Relaxed structures: amorphous La0.9Hf0.1O1.55 on 4H-SiC

The learned potential PET-MAD made the insulator by melting and quenching. DFT then relaxed each cell, the stacks only partly.

A periodic stack with two interfaces, and hydrogen caps where the channel is cut (C120H24Hf3La30O63Si120), relaxed in r2SCAN:
360
Lattice="9.2284 5.328 0 -9.2284 5.328 0 0 0 46.1345" pbc="T T T"
Si 1.546 2.684 0.02
Si -6.173 5.322 0.046
Si 6.136 5.271 0.014
Si 0.068 5.36 0.029
Si -1.565 7.933 0.022
Si 1.482 8.031 0.023
Si -4.618 7.933 0.07
C 3.063 7.096 0.545
C 6.151 7.1 0.539
C -0.007 1.785 0.607
C -4.617 4.431 0.608
C -1.519 4.457 0.578
C -1.537 9.744 0.606
C 1.562 4.438 0.656
C 4.618 4.405 0.659
C -7.71 4.46 0.65
C -6.176 7.088 0.663
C -3.081 7.066 0.67
C -0.005 7.11 0.671
Si -3.077 1.777 2.48
Si -0.002 1.777 2.503
Si 3.069 1.772 2.529
Si -7.697 4.446 2.524
Si -4.613 4.438 2.506
Si -1.534 4.444 2.494
Si 1.545 4.439 2.524
Si 4.614 4.433 2.526
Si -3.075 7.093 2.53
Si -0.001 7.105 2.529
Si 3.074 7.101 2.481
Si -1.536 9.762 2.505
C -1.538 0.888 3.142
C 1.538 0.888 3.142
C -6.152 3.552 3.142
C -3.076 3.552 3.142
C 0 3.552 3.142
C 3.076 3.552 3.142
C 6.152 3.552 3.142
C -4.614 6.216 3.142
C -1.538 6.216 3.142
C 1.538 6.216 3.142
C 4.614 6.216 3.142
C 0 8.88 3.142
Si -1.538 0.888 5.036
Si 1.538 0.888 5.036
Si -6.152 3.552 5.036
Si -3.076 3.552 5.036
Si 0 3.552 5.036
Si 3.076 3.552 5.036
Si 6.152 3.552 5.036
Si -4.614 6.216 5.036
Si -1.538 6.216 5.036
Si 1.538 6.216 5.036
Si 4.614 6.216 5.036
Si 0 8.88 5.036
C -3.076 1.776 5.666
C 0 1.776 5.666
C 3.076 1.776 5.666
C -7.69 4.44 5.666
C -4.614 4.44 5.666
C -1.538 4.44 5.666
C 1.538 4.44 5.666
C 4.614 4.44 5.666
C 7.69 4.44 5.666
C -3.076 7.104 5.666
C 0 7.104 5.666
C 3.076 7.104 5.666
Si -3.076 1.776 7.554
Si 0 1.776 7.554
Si 3.076 1.776 7.554
Si -7.69 4.44 7.554
Si -4.614 4.44 7.554
Si -1.538 4.44 7.554
Si 1.538 4.44 7.554
Si 4.614 4.44 7.554
Si 7.69 4.44 7.554
Si -3.076 7.104 7.554
Si 0 7.104 7.554
Si 3.076 7.104 7.554
C 0 0 8.178
C -4.614 2.664 8.178
C -1.538 2.664 8.178
C 1.538 2.664 8.178
C 4.614 2.664 8.178
C -6.152 5.328 8.178
C -3.076 5.328 8.178
C 0 5.328 8.178
C 3.076 5.328 8.178
C 6.152 5.328 8.178
C -1.538 7.992 8.178
C 1.538 7.992 8.178
Si 0 0 10.071
Si -4.614 2.664 10.071
Si -1.538 2.664 10.071
Si 1.538 2.664 10.071
Si 4.614 2.664 10.071
Si -6.152 5.328 10.071
Si -3.076 5.328 10.071
Si 0 5.328 10.071
Si 3.076 5.328 10.071
Si 6.152 5.328 10.071
Si -1.538 7.992 10.071
Si 1.538 7.992 10.071
C -3.076 1.776 10.702
C 0 1.776 10.702
C 3.076 1.776 10.702
C -7.69 4.44 10.702
C -4.614 4.44 10.702
C -1.538 4.44 10.702
C 1.538 4.44 10.702
C 4.614 4.44 10.702
C 7.69 4.44 10.702
C -3.076 7.104 10.702
C 0 7.104 10.702
C 3.076 7.104 10.702
H -3.076 1.776 11.772
H 0 1.776 11.772
H 3.076 1.776 11.772
H -7.69 4.44 11.772
H -4.614 4.44 11.772
H -1.538 4.44 11.772
H 1.538 4.44 11.772
H 4.614 4.44 11.772
H 7.69 4.44 11.772
H -3.076 7.104 11.772
H 0 7.104 11.772
H 3.076 7.104 11.772
H -3.076 1.776 15.632
H 0 1.776 15.632
H 3.076 1.776 15.632
H -7.69 4.44 15.632
H -4.614 4.44 15.632
H -1.538 4.44 15.632
H 1.538 4.44 15.632
H 4.614 4.44 15.632
H 7.69 4.44 15.632
H -3.076 7.104 15.632
H 0 7.104 15.632
H 3.076 7.104 15.632
C -3.076 1.776 16.702
C 0 1.776 16.702
C 3.076 1.776 16.702
C -7.69 4.44 16.702
C -4.614 4.44 16.702
C -1.538 4.44 16.702
C 1.538 4.44 16.702
C 4.614 4.44 16.702
C 7.69 4.44 16.702
C -3.076 7.104 16.702
C 0 7.104 16.702
C 3.076 7.104 16.702
Si 0 0 17.333
Si -4.614 2.664 17.333
Si -1.538 2.664 17.333
Si 1.538 2.664 17.333
Si 4.614 2.664 17.333
Si -6.152 5.328 17.333
Si -3.076 5.328 17.333
Si 0 5.328 17.333
Si 3.076 5.328 17.333
Si 6.152 5.328 17.333
Si -1.538 7.992 17.333
Si 1.538 7.992 17.333
C 0 0 19.227
C -4.614 2.664 19.227
C -1.538 2.664 19.227
C 1.538 2.664 19.227
C 4.614 2.664 19.227
C -6.152 5.328 19.227
C -3.076 5.328 19.227
C 0 5.328 19.227
C 3.076 5.328 19.227
C 6.152 5.328 19.227
C -1.538 7.992 19.227
C 1.538 7.992 19.227
Si -3.076 1.776 19.85
Si 0 1.776 19.85
Si 3.076 1.776 19.85
Si -7.69 4.44 19.85
Si -4.614 4.44 19.85
Si -1.538 4.44 19.85
Si 1.538 4.44 19.85
Si 4.614 4.44 19.85
Si 7.69 4.44 19.85
Si -3.076 7.104 19.85
Si 0 7.104 19.85
Si 3.076 7.104 19.85
C -3.076 1.776 21.738
C 0 1.776 21.738
C 3.076 1.776 21.738
C -7.69 4.44 21.738
C -4.614 4.44 21.738
C -1.538 4.44 21.738
C 1.538 4.44 21.738
C 4.614 4.44 21.738
C 7.69 4.44 21.738
C -3.076 7.104 21.738
C 0 7.104 21.738
C 3.076 7.104 21.738
Si -1.538 0.888 22.368
Si 1.538 0.888 22.368
Si -6.152 3.552 22.368
Si -3.076 3.552 22.368
Si 0 3.552 22.368
Si 3.076 3.552 22.368
Si 6.152 3.552 22.368
Si -4.614 6.216 22.368
Si -1.538 6.216 22.368
Si 1.538 6.216 22.368
Si 4.614 6.216 22.368
Si 0 8.88 22.368
C -1.538 0.888 24.262
C 1.538 0.888 24.262
C -6.152 3.552 24.262
C -3.076 3.552 24.262
C 0 3.552 24.262
C 3.076 3.552 24.262
C 6.152 3.552 24.262
C -4.614 6.216 24.262
C -1.538 6.216 24.262
C 1.538 6.216 24.262
C 4.614 6.216 24.262
C 0 8.88 24.262
Si -0.012 1.775 24.833
Si 1.542 4.455 24.828
Si -6.142 7.097 24.83
Si -3.075 1.783 24.936
Si -4.615 4.433 24.929
Si -1.541 4.449 24.912
Si 4.625 4.437 24.886
Si -3.07 7.105 24.918
Si -0.01 7.113 24.908
Si 3.082 7.1 24.93
Si -1.535 9.759 24.909
Si 1.535 9.761 24.884
C -0.007 1.798 26.741
C -7.7 4.449 26.744
C 4.635 4.414 26.745
C 1.558 4.462 26.724
C -6.151 7.098 26.734
C -4.619 4.44 26.846
C -1.516 4.469 26.803
C -3.079 7.099 26.806
C -0.008 7.131 26.783
C 3.079 7.082 26.846
C -1.527 9.772 26.794
C -3.05 1.789 26.864
Si 1.544 2.687 26.921
Si 0.009 0.02 27.382
Si -6.195 5.323 27.402
Si 3.129 5.262 27.426
Si 6.151 5.295 27.409
Si 0.039 5.371 27.4
Si -4.616 7.978 27.418
Si 1.523 8.019 27.417
Si -1.493 2.726 27.477
Si -3.057 5.338 27.473
Si -1.556 7.996 27.487
Si 4.612 7.981 27.509
O 0.048 0.25 28.989
O 3.153 5.006 29.024
O 6.066 5.186 29.034
O 0.297 5.393 28.988
O -6.325 5.471 29.014
O -4.798 7.859 29.02
O 1.493 8.15 29.033
O -1.29 2.789 29.106
O -3.005 5.284 29.111
O -1.616 8.04 29.113
O 4.614 7.967 29.165
La 1.579 1.956 30.204
La -4.801 4.685 30.547
La 2.293 6.519 30.502
La 6.477 6.915 30.53
La -0.183 9.206 30.553
La 5.138 3.777 30.742
La -1.131 5.091 30.728
O 0.962 3.915 31.495
O 0.193 7.023 31.477
O 4.314 5.81 31.685
O -5.864 6.797 31.686
O 0.612 0.623 31.781
O 7.134 4.84 31.751
O -2.97 3.471 31.857
O 2.93 8.678 31.934
O -1.928 5.922 32.93
La -6.761 5.351 33.27
La 1.844 3.844 33.607
La 4.118 7.254 33.59
La -0.927 0.691 33.666
La -0.188 7.121 33.729
O 1.998 6.252 34.117
La -2.502 4.262 34.306
O -0.016 9.382 34.291
O -4.933 4.286 34.412
O 1.345 1.634 34.499
O -2.853 1.871 34.478
O 3.906 3.725 34.797
O 0.05 4.077 35.178
O -0.742 6.883 36.221
O -0.853 0.877 36.294
O 3.991 7.241 36.336
La 1.828 6.385 36.549
Hf 4.235 3.401 36.636
La 0.873 2.386 36.69
La -5.489 4.352 36.737
La -0.68 9.214 36.718
O -3.041 4.089 36.836
La 6.246 6.931 36.888
O -5.524 6.865 37.074
O 5.917 4.367 37.224
O 1.561 8.73 37.165
O 2.604 4.215 37.428
La -1.566 5.572 37.975
O -0.343 3.519 38.586
O 1.039 6.313 38.797
O -5.58 4.138 39.094
O -3.061 6.937 39.149
O -0.67 9.279 39.069
O 1.414 1.563 39.309
O -2.355 1.448 39.454
La 6.324 4.052 39.729
La -5.32 6.52 39.742
La 1.321 8.483 39.703
La 1.732 4.347 39.763
Hf -0.402 1.884 40.051
O 3.878 3.5 40.288
La -4.286 2.717 40.396
O 0.153 3.335 41.354
O -0.394 0.62 41.641
O 0.686 7.214 41.667
O 4.56 6.232 41.754
O -5.971 3.595 41.923
O -3.158 3.846 42.005
O 6.62 4.019 41.961
O -5.317 6.333 42.117
La 4.523 3.713 42.931
La 1.532 1.214 43.037
La -1.123 4.752 43.046
La 6.717 6.564 42.975
La -0.536 8.818 43.005
La 2.594 6.932 43.142
Hf -4.746 4.668 43.199
O -4.675 2.779 44.381
O -1.469 2.768 44.413
O -3.133 5.23 44.438
O -0.039 0.069 44.457
O 1.567 2.737 44.518
O 6.09 5.144 44.505
O 3.227 5.152 44.481
O -6.194 5.27 44.521
O 0.253 5.446 44.539
O -1.622 7.767 44.537
O 1.329 8.183 44.535
O -4.627 7.752 44.61
Si -0.015 0.011 46.122
Si -4.629 2.674 46.056
Si -1.514 2.687 46.083
Si -3.083 5.325 46.109
Si 3.105 5.269 46.118

A periodic stack with two interfaces, and hydrogen caps where the channel is cut (C120H24Hf3La30O63Si120), relaxed in r2SCAN:
360
Lattice="9.2284 5.328 0 -9.2284 5.328 0 0 0 46.029" pbc="T T T"
Si 0.045 0.051 0.022
Si -1.488 2.698 0.042
Si 1.526 2.696 0.013
Si -3.11 5.242 0.04
Si -1.566 8.009 0.004
Si 4.595 7.989 0.03
Si -0.079 5.392 0.056
Si 1.44 8.011 0.084
C 4.588 4.457 0.504
C -3.067 1.791 0.59
C 3.071 1.772 0.56
C 1.495 4.473 0.616
C 7.685 4.477 0.569
C -3.107 7.084 0.562
C 3.033 7.125 0.62
C 0.016 1.798 0.669
C -4.653 4.421 0.659
C -1.556 4.443 0.69
C -7.696 4.455 0.661
C -0.061 7.132 0.706
Si -3.072 1.775 2.5
Si 0.005 1.78 2.533
Si -7.688 4.445 2.528
Si -4.624 4.436 2.527
Si -1.541 4.44 2.541
Si 1.531 4.446 2.509
Si 4.61 4.441 2.463
Si 7.69 4.449 2.491
Si -6.149 7.1 2.484
Si -3.083 7.098 2.488
Si 3.069 7.106 2.514
Si -0.014 7.109 2.55
C -1.538 0.888 3.142
C 1.538 0.888 3.142
C -6.152 3.552 3.142
C -3.076 3.552 3.142
C 0 3.552 3.142
C 3.076 3.552 3.142
C 6.152 3.552 3.142
C -4.614 6.216 3.142
C -1.538 6.216 3.142
C 1.538 6.216 3.142
C 4.614 6.216 3.142
C 0 8.88 3.142
Si -1.538 0.888 5.036
Si 1.538 0.888 5.036
Si -6.152 3.552 5.036
Si -3.076 3.552 5.036
Si 0 3.552 5.036
Si 3.076 3.552 5.036
Si 6.152 3.552 5.036
Si -4.614 6.216 5.036
Si -1.538 6.216 5.036
Si 1.538 6.216 5.036
Si 4.614 6.216 5.036
Si 0 8.88 5.036
C -3.076 1.776 5.666
C 0 1.776 5.666
C 3.076 1.776 5.666
C -7.69 4.44 5.666
C -4.614 4.44 5.666
C -1.538 4.44 5.666
C 1.538 4.44 5.666
C 4.614 4.44 5.666
C 7.69 4.44 5.666
C -3.076 7.104 5.666
C 0 7.104 5.666
C 3.076 7.104 5.666
Si -3.076 1.776 7.554
Si 0 1.776 7.554
Si 3.076 1.776 7.554
Si -7.69 4.44 7.554
Si -4.614 4.44 7.554
Si -1.538 4.44 7.554
Si 1.538 4.44 7.554
Si 4.614 4.44 7.554
Si 7.69 4.44 7.554
Si -3.076 7.104 7.554
Si 0 7.104 7.554
Si 3.076 7.104 7.554
C 0 0 8.178
C -4.614 2.664 8.178
C -1.538 2.664 8.178
C 1.538 2.664 8.178
C 4.614 2.664 8.178
C -6.152 5.328 8.178
C -3.076 5.328 8.178
C 0 5.328 8.178
C 3.076 5.328 8.178
C 6.152 5.328 8.178
C -1.538 7.992 8.178
C 1.538 7.992 8.178
Si 0 0 10.071
Si -4.614 2.664 10.071
Si -1.538 2.664 10.071
Si 1.538 2.664 10.071
Si 4.614 2.664 10.071
Si -6.152 5.328 10.071
Si -3.076 5.328 10.071
Si 0 5.328 10.071
Si 3.076 5.328 10.071
Si 6.152 5.328 10.071
Si -1.538 7.992 10.071
Si 1.538 7.992 10.071
C -3.076 1.776 10.702
C 0 1.776 10.702
C 3.076 1.776 10.702
C -7.69 4.44 10.702
C -4.614 4.44 10.702
C -1.538 4.44 10.702
C 1.538 4.44 10.702
C 4.614 4.44 10.702
C 7.69 4.44 10.702
C -3.076 7.104 10.702
C 0 7.104 10.702
C 3.076 7.104 10.702
H -3.076 1.776 11.772
H 0 1.776 11.772
H 3.076 1.776 11.772
H -7.69 4.44 11.772
H -4.614 4.44 11.772
H -1.538 4.44 11.772
H 1.538 4.44 11.772
H 4.614 4.44 11.772
H 7.69 4.44 11.772
H -3.076 7.104 11.772
H 0 7.104 11.772
H 3.076 7.104 11.772
H -3.076 1.776 15.632
H 0 1.776 15.632
H 3.076 1.776 15.632
H -7.69 4.44 15.632
H -4.614 4.44 15.632
H -1.538 4.44 15.632
H 1.538 4.44 15.632
H 4.614 4.44 15.632
H 7.69 4.44 15.632
H -3.076 7.104 15.632
H 0 7.104 15.632
H 3.076 7.104 15.632
C -3.076 1.776 16.702
C 0 1.776 16.702
C 3.076 1.776 16.702
C -7.69 4.44 16.702
C -4.614 4.44 16.702
C -1.538 4.44 16.702
C 1.538 4.44 16.702
C 4.614 4.44 16.702
C 7.69 4.44 16.702
C -3.076 7.104 16.702
C 0 7.104 16.702
C 3.076 7.104 16.702
Si 0 0 17.333
Si -4.614 2.664 17.333
Si -1.538 2.664 17.333
Si 1.538 2.664 17.333
Si 4.614 2.664 17.333
Si -6.152 5.328 17.333
Si -3.076 5.328 17.333
Si 0 5.328 17.333
Si 3.076 5.328 17.333
Si 6.152 5.328 17.333
Si -1.538 7.992 17.333
Si 1.538 7.992 17.333
C 0 0 19.227
C -4.614 2.664 19.227
C -1.538 2.664 19.227
C 1.538 2.664 19.227
C 4.614 2.664 19.227
C -6.152 5.328 19.227
C -3.076 5.328 19.227
C 0 5.328 19.227
C 3.076 5.328 19.227
C 6.152 5.328 19.227
C -1.538 7.992 19.227
C 1.538 7.992 19.227
Si -3.076 1.776 19.85
Si 0 1.776 19.85
Si 3.076 1.776 19.85
Si -7.69 4.44 19.85
Si -4.614 4.44 19.85
Si -1.538 4.44 19.85
Si 1.538 4.44 19.85
Si 4.614 4.44 19.85
Si 7.69 4.44 19.85
Si -3.076 7.104 19.85
Si 0 7.104 19.85
Si 3.076 7.104 19.85
C -3.076 1.776 21.738
C 0 1.776 21.738
C 3.076 1.776 21.738
C -7.69 4.44 21.738
C -4.614 4.44 21.738
C -1.538 4.44 21.738
C 1.538 4.44 21.738
C 4.614 4.44 21.738
C 7.69 4.44 21.738
C -3.076 7.104 21.738
C 0 7.104 21.738
C 3.076 7.104 21.738
Si -1.538 0.888 22.369
Si 1.538 0.888 22.369
Si -6.152 3.552 22.369
Si -3.076 3.552 22.369
Si 0 3.552 22.369
Si 3.076 3.552 22.369
Si 6.152 3.552 22.369
Si -4.614 6.216 22.369
Si -1.538 6.216 22.369
Si 1.538 6.216 22.369
Si 4.614 6.216 22.369
Si 0 8.88 22.369
C -1.538 0.888 24.262
C 1.538 0.888 24.262
C -6.152 3.552 24.262
C -3.076 3.552 24.262
C 0 3.552 24.262
C 3.076 3.552 24.262
C 6.152 3.552 24.262
C -4.614 6.216 24.262
C -1.538 6.216 24.262
C 1.538 6.216 24.262
C 4.614 6.216 24.262
C 0 8.88 24.262
Si -3.074 1.78 24.904
Si 0.007 1.772 24.868
Si -4.613 4.441 24.921
Si -1.527 4.439 24.864
Si 1.547 4.435 24.884
Si 4.617 4.429 24.903
Si -6.146 7.096 24.877
Si -3.074 7.106 24.875
Si 0.002 7.103 24.907
Si 3.079 7.103 24.934
Si -1.54 9.766 24.881
Si 1.531 9.759 24.898
C 0.034 1.762 26.727
C -1.489 4.431 26.724
C -6.13 7.065 26.745
C -3.057 7.098 26.738
C -3.049 1.791 26.818
C 1.579 4.414 26.759
C 4.636 4.402 26.806
C 0.005 7.088 26.823
C 1.509 9.733 26.791
C -1.543 9.763 26.756
C -4.6 4.449 26.872
C 3.094 7.093 26.883
Si 1.583 2.622 27.346
Si -2.982 5.341 27.349
Si -1.454 2.677 27.354
Si -6.219 5.315 27.411
Si 0.054 5.285 27.376
Si 3.106 5.269 27.449
Si 6.168 5.327 27.383
Si 9.2 5.336 27.383
Si -4.604 7.92 27.409
Si -1.551 7.999 27.389
Si -4.578 2.666 27.505
Si 1.522 7.975 27.491
O 1.687 2.538 28.964
O -1.257 2.758 28.98
O 0.163 5.204 29.019
O -2.752 5.404 28.972
O 6.17 5.376 29.038
O 9.066 5.388 29.006
O -1.646 8.05 29.038
O 3.141 5.185 29.092
O -6.422 5.267 29.051
O -4.565 7.751 29.052
O -4.508 2.698 29.191
O 1.459 7.967 29.173
La -4.56 5.149 30.26
La -2.503 1.848 30.513
La 5.881 3.627 30.46
La -1.068 6.325 30.514
La 0.692 3.37 30.593
La 2.969 6.748 30.608
La 0.91 9.859 30.654
O -2.047 4.116 31.467
O -6.027 3.775 31.701
O -0.859 8.411 31.72
O -0.427 1.385 31.779
O -3.615 6.783 31.802
O 1.161 5.495 31.851
O 5.026 5.782 31.901
O 2.09 2.743 33.124
La -2.336 4.689 33.552
La -4.785 7.715 33.576
O 0.811 9.724 33.577
Hf -0.797 8.48 33.719
La 0.31 1.396 33.879
O -2.693 9.053 33.888
La -5.906 3.825 34.019
La 1.47 4.956 34.065
La 5.385 5.909 34.13
O -0.786 6.51 34.228
O -3.585 2.878 34.466
O 2.668 7.029 34.647
O -0.512 3.584 34.758
O -4.144 5.924 34.754
O 3.842 4.285 34.999
O 7.765 6.066 35.452
O -0.635 8.562 35.964
O -6.642 4.253 36.188
La -2.326 6.765 36.41
La -1.941 2.866 36.653
La 1.588 7.549 36.687
O 5.895 3.541 37.03
Hf 3.75 3.919 37.025
Hf 7.553 4.72 36.951
O 2.142 5.154 37.138
O 3.152 2.12 37.434
O -3.246 4.756 37.493
O 6.461 6.292 37.823
La -5.561 5.123 37.872
O -1.441 7.018 38.467
O -0.554 3.113 38.579
O 2.704 8.25 38.638
O -0.666 9.878 38.64
O 4.059 4.433 38.976
La 1.641 3.9 39.491
La 4.465 6.765 39.569
La -3.157 8.465 39.745
La -1.997 4.962 39.806
La -1.25 1.224 39.947
La 0.431 7.963 40.068
O -3.057 2.759 40.313
O 0.479 5.552 40.372
O -3.821 6.45 40.47
O 6.269 5.141 41.126
O -1.444 7.965 41.369
O 2.458 3.324 41.599
O 3.556 6.623 41.594
O 1.118 9.568 41.65
O -0.269 1.855 41.872
O -1.83 4.627 42.06
La 1.889 1.165 42.827
La 4.216 4.615 42.841
La -2.834 2.66 42.931
La 0.378 4.251 42.899
La -2.809 6.556 43.025
La -1.112 9.792 42.952
La 2.716 8.258 43.093
O 6.18 5.431 44.246
O -4.609 7.952 44.225
O -6.169 5.158 44.335
O 2.839 5.487 44.333
O 0.222 0.18 44.421
O -1.29 2.774 44.443
O 1.548 2.769 44.397
O 4.587 7.925 44.408
O -1.65 8.074 44.385
O -3.182 4.96 44.458
O -0.264 5.56 44.479
O 1.186 8.032 44.504
Si 6.149 5.365 45.927
Si -4.633 7.979 45.902
Si -6.162 5.292 45.993
Si 2.996 5.375 45.985
